Relaxed crystal structures

KNi4P2 (R-3m), relaxed in r2SCAN:
{"group": "R-3m", "cell": {"a": 3.847, "c": 24.941}, "sites": [["K", "3a", 0, 0, 0], ["Ni", "6c", 0, 0, 0.1431], ["Ni", "6c", 0, 0, 0.4401], ["P", "6c", 0, 0, 0.2311]]}

KNi4P2 (Cmmm), relaxed in r2SCAN:
{"group": "Cmmm", "cell": {"a": 3.669, "b": 16.694, "c": 3.596}, "sites": [["K", "2a", 0, 0, 0], ["Ni", "4j", 0, 0.1968, 0.5], ["Ni", "4i", 0, 0.3009, 0], ["P", "4j", 0, 0.3733, 0.5]]}

MgNi4As2 (P42/mnm), relaxed in PBEsol:
{"group": "P4_2/mnm", "cell": {"a": 7.1, "c": 3.652}, "sites": [["Mg", "2a", 0, 0, 0], ["Ni", "8i", 0.1637, 0.5801, 0], ["As", "4f", 0.2741, 0.2741, 0]]}

Co2Ni4Cu (R-3m), relaxed in r2SCAN:
{"group": "R-3m", "cell": {"a": 2.463, "c": 42.763}, "sites": [["Co", "6c", 0, 0, 0.4289], ["Ni", "6c", 0, 0, 0.1429], ["Ni", "6c", 0, 0, 0.2846], ["Cu", "3a", 0, 0, 0]]}

Co2Ni4Cu (R-3m), relaxed in PBEsol:
{"group": "R-3m", "cell": {"a": 2.454, "c": 42.268}, "sites": [["Co", "6c", 0, 0, 0.429], ["Ni", "6c", 0, 0, 0.1427], ["Ni", "6c", 0, 0, 0.2845], ["Cu", "3a", 0, 0, 0]]}

Co2Ni4Cu (I4/mmm), relaxed in r2SCAN:
{"group": "I4/mmm", "cell": {"a": 2.467, "c": 24.544}, "sites": [["Cu", "2a", 0, 0, 0], ["Ni", "4e", 0, 0, 0.4266], ["Co", "4e", 0, 0, 0.1432], ["Ni", "4e", 0, 0, 0.2859]]}
